Relaxed structures: amorphous SiO2/HfO2 with an oxide layer of 50% Ba and 50% Ho

Each slab has the added oxide between SiO2 below and HfO2 above. Learned potentials melted, quenched and relaxed it. DFT then relaxed only its middle, for up to 12 steps.

A slab (Ba4Hf24Ho4O106Si24), relaxed in r2SCAN:
162
Lattice="10.5 0 0 0 10.5 0 0 0 29" pbc="T T F"
O 4.651 5.591 5.041
O 7.371 4.934 5.069
O 1.428 1.684 5.316
O 9.384 2.866 5.311
O 2.756 3.813 5.277
O 6.246 7.569 5.256
O 9.777 0.232 5.581
Si 6.162 5.963 5.558
O 4.251 1.66 5.743
Si 10.389 1.69 5.885
O 6.855 2.518 5.921
Si 8.045 3.649 5.897
Si 3.29 5.213 5.86
O 2.093 6.323 5.872
O 6.211 10.37 5.882
Si 2.782 2.344 5.965
O 8.3 8.687 6.029
O 0.492 8.458 6.219
Si 6.706 8.83 6.202
Si 5.757 1.38 6.356
Si 9.676 9.382 6.465
Si 1.117 7.121 6.911
O 6.214 5.723 7.164
O 8.59 4.231 7.337
O 3.717 4.89 7.39
O 10.267 6.33 7.397
O 10.495 1.789 7.516
O 2.528 2.356 7.584
O 6.161 8.542 7.699
O 5.701 1.542 7.969
O 9.468 9.701 8.035
O 0.676 4.146 8.201
Si 9.78 4.975 8.163
Si 5.046 5.304 8.195
O 2.06 7.514 8.182
Si 1.121 2.605 8.358
Si 5.122 8.291 8.899
O 3.724 9.137 8.872
O 5.295 3.963 9.123
O 4.804 6.654 9.085
Si 5.957 2.425 9.347
Si 2.283 8.521 9.417
O 9.43 5.468 9.643
Si 9.767 9.703 9.642
O 0.87 9.281 9.694
O 1.342 2.212 9.881
O 7.424 2.877 9.931
O 5.988 8.784 10.104
O 9.63 0.607 10.431
O 8.633 8.774 10.424
O 5.392 1.497 10.553
O 2.7 7.896 10.875
O 0.997 4.495 11.12
Si 10.08 5.286 11.131
Si 7.167 8.68 11.168
Si 1.415 2.896 11.368
Si 7.683 3.239 11.535
Ba 4.121 5.043 11.542
O 4.058 10.045 11.647
O 8.99 4.233 11.755
Si 5.344 0.52 11.885
Si 9.588 1.02 12.041
O 2.832 2.889 12.045
O 6.843 7.378 12.042
O 9.982 6.577 12.054
O 6.671 9.97 12.111
Si 3.068 8.88 12.179
O 8.185 1.874 12.255
O 0.315 2.108 12.274
O 6.556 4.108 12.273
O 1.804 9.51 12.884
O 9.697 10.33 13.057
Ho 8.035 5.842 13.175
O 3.951 7.874 13.186
O 5.186 1.264 13.264
Ho 10.493 8.327 13.63
O 3.638 5.454 13.952
O 8.365 7.93 14.011
Ho 6.131 8.424 14.111
Ba 2.784 1.25 14.293
Si 3.172 6.935 14.407
O 1.633 7.175 14.41
O 9.341 5.63 14.919
O 6.624 6.442 14.876
O 4.186 9.801 15.412
Ba 6.304 1.399 15.489
Ho 5.11 5.011 15.47
O 4.019 7.211 15.803
O 4.154 3.074 15.883
O 6.944 3.819 15.923
Hf 8.507 7.077 15.89
O 10.153 8.314 15.93
O 7.093 9.053 15.948
Ba 10.451 3.625 16.752
Hf 3.906 8.915 17.118
O 2.155 1.906 17.26
O 8.627 5.416 17.491
O 2.076 4.766 17.59
O 1.949 9.67 17.557
O 5.335 10.415 17.642
O 9.004 10.449 17.633
O 5.171 5.115 17.651
Hf 3.533 3.333 17.751
Hf 7.034 4.026 17.844
Hf 0.033 8.996 17.753
Hf 7.14 9.342 17.867
O 8.538 7.904 18.128
O 8.334 2.616 18.249
O 5.733 7.939 18.226
O 5.599 2.61 18.257
O 3.313 7.292 18.658
O 0.367 7.295 18.767
Hf 1.907 0.877 19.019
O 0.309 2.118 19.137
Hf 1.881 5.958 19.154
Hf 9.051 6.243 19.24
Hf 5.057 6.341 19.209
Hf 5.133 0.988 19.329
Hf 9.137 1.145 19.272
O 3.437 2.159 19.45
O 7.082 5.315 19.637
O 7.105 0.02 19.665
O 0.046 4.978 19.713
O 0.142 10.098 19.658
O 3.611 10.155 19.7
O 3.608 4.931 19.764
O 1.849 0.927 21.362
O 5.344 0.925 21.356
O 8.852 0.928 21.354
O 1.849 6.176 21.358
O 5.347 6.176 21.358
O 8.85 6.179 21.356
O 5.345 3.655 21.547
O 8.846 3.657 21.549
O 1.85 8.902 21.55
O 8.849 8.908 21.55
O 1.847 3.654 21.552
O 5.346 8.905 21.554
Hf 0.096 4.773 21.841
Hf 3.596 4.774 21.843
Hf 7.096 4.774 21.841
Hf 0.1 10.024 21.843
Hf 3.597 10.023 21.847
Hf 7.097 10.022 21.841
Hf 1.847 2.189 22.943
Hf 5.345 2.188 22.937
Hf 8.847 2.187 22.936
Hf 1.847 7.438 22.941
Hf 5.347 7.437 22.942
Hf 8.848 7.44 22.938
O 0.097 0.899 23.313
O 3.598 0.9 23.316
O 7.098 0.898 23.307
O 3.597 6.149 23.313
O 7.099 6.149 23.31
O 0.098 6.15 23.31
O 0.095 3.34 23.367
O 3.597 3.341 23.369
O 7.094 3.338 23.363
O 0.098 8.592 23.367
O 3.596 8.59 23.374
O 7.098 8.59 23.367

A slab (Ba4Hf24Ho4O106Si24), relaxed in r2SCAN:
162
Lattice="10.5 0 0 0 10.5 0 0 0 30" pbc="T T F"
O 0.847 8.879 5.487
O 0.932 1.259 5.703
O 0.265 6.257 5.814
O 2.784 7.264 5.83
Si 1.23 7.497 6.258
Si 0.783 10.255 6.339
O 1.045 3.868 6.408
O 5.348 8.243 6.44
O 8.918 4.305 6.476
O 4.71 5.647 6.567
Si 10.377 4.962 6.721
Si 4.135 7.156 6.687
Si 1.398 2.364 6.832
O 9.794 10.191 6.935
O 8.168 1.87 7.058
O 2.973 2.084 7.134
O 4.761 0.127 7.224
O 6.418 3.913 7.255
Si 7.937 3.423 7.431
O 7.31 9.97 7.44
O 2.071 10.156 7.357
Si 5.804 9.42 7.508
Si 8.584 0.428 7.682
Si 3.33 0.616 7.763
Si 5.347 4.935 7.883
O 1.03 7.616 7.887
O 0.608 2.029 8.213
O 3.703 7.353 8.245
O 10.328 5.417 8.283
O 4.253 4.157 8.792
O 5.888 6.121 8.905
O 8.192 3.64 9.005
O 5.713 8.797 9.012
Si 0.256 6.779 9.052
O 9.165 0.664 9.204
Si 4.938 7.411 9.302
O 3.46 0.611 9.371
Si 10.454 1.581 9.609
O 9.48 7.552 9.643
Si 4.173 3.611 10.326
O 1.208 6.303 10.31
Si 8.805 3.954 10.446
O 1.061 0.821 10.505
O 5.464 2.646 10.525
O 10.134 2.933 10.512
Si 2.685 1.079 10.729
O 2.851 2.737 10.681
O 4.309 7.416 10.767
O 9.107 5.434 10.932
Si 8.893 7.346 11.172
O 7.175 0.675 11.319
O 4.127 4.86 11.384
O 7.826 3.221 11.495
O 8.793 8.989 11.466
Si 6.601 2.169 11.575
O 7.322 7.014 11.641
Si 0.984 6.123 11.916
Si 3.953 6.374 11.935
O 3.056 0.445 12.129
Si 8.286 10.326 12.181
O 10.204 7.129 12.344
O 2.446 6.663 12.515
O 9.571 0.698 12.609
O 0.643 4.798 12.766
Ho 0.113 2.573 12.926
Si 6.661 6.524 13.038
O 6.042 2.296 13.074
O 5.047 6.676 13.1
O 7.122 5.046 13.409
O 7.511 9.88 13.556
Ba 1.041 9.633 13.716
O 9.073 3.375 14.117
Ho 9.29 5.524 14.064
O 7.5 7.331 14.211
Ba 4.051 1.365 14.432
O 1.387 1.842 14.412
Hf 7.07 3.253 14.559
Si 7.858 8.852 14.744
O 9.391 8.824 15.26
O 5.27 3.761 15.58
O 6.961 1.66 15.752
O 9.988 6.247 15.891
O 2.588 10.309 15.916
O 6.896 9.194 15.981
O 7.729 4.547 16.1
O 1.472 8.033 16.517
O 4.061 7.998 16.537
Ho 0.956 1.846 16.59
Ba 2.366 5.6 16.57
O 0.317 3.879 16.728
Si 2.791 8.979 16.825
O 9.528 0.816 16.895
Hf 9.88 7.977 17.147
Hf 7.402 0.409 17.188
Hf 6.107 4.146 17.337
Hf 9.261 4.912 17.435
Ho 5.931 7.977 17.627
O 8.168 6.811 17.708
O 5.094 5.742 18.002
O 5.666 10.135 17.979
O 2.874 2.156 18.088
O 8.467 9.29 18.175
O 5.633 2.419 18.304
O 0.135 6.207 18.405
O 3.059 9.545 18.384
O 0.476 9.269 18.523
O 7.781 3.984 18.67
O 0.354 2.08 18.754
Hf 9.755 0.383 18.928
Hf 4.25 0.808 18.863
O 7.924 1.179 19.129
O 2.725 4.581 19.523
O 2.772 7.217 19.841
Hf 1.837 2.593 19.879
Hf 6.762 2.564 20.025
Hf 4.395 5.878 19.965
Hf 1.185 5.925 20.064
Hf 1.792 9.299 20.068
O 5.59 7.439 20.228
O 2.757 0.724 20.266
Ba 8.161 7.549 20.299
O 5.512 1.014 20.462
O 5.565 4.219 20.508
O 0.328 0.308 20.601
O 0.458 4.107 20.563
O 0.376 7.731 20.623
O 9.28 2.408 22.148
O 4.033 2.409 22.152
O 4.028 5.901 22.154
O 9.278 5.901 22.156
O 4.032 9.4 22.155
O 9.28 9.398 22.154
O 1.306 2.404 22.349
O 6.557 2.403 22.344
O 6.556 9.401 22.349
O 1.304 5.903 22.357
O 6.555 5.902 22.351
O 1.306 9.4 22.352
Hf 0.194 0.652 22.636
Hf 5.444 0.653 22.638
Hf 0.191 4.152 22.641
Hf 5.44 4.152 22.637
Hf 5.441 7.65 22.638
Hf 0.191 7.652 22.644
Hf 2.778 2.403 23.736
Hf 8.028 2.403 23.733
Hf 2.777 5.901 23.741
Hf 8.026 5.901 23.739
Hf 2.777 9.401 23.739
Hf 8.026 9.4 23.737
O 4.071 0.654 24.108
O 9.32 0.655 24.103
O 4.069 4.152 24.11
O 9.32 4.151 24.113
O 4.068 7.651 24.109
O 9.318 7.652 24.114
O 1.631 0.653 24.162
O 6.881 0.654 24.162
O 1.628 4.151 24.168
O 6.878 4.151 24.162
O 1.628 7.654 24.172
O 6.878 7.653 24.165
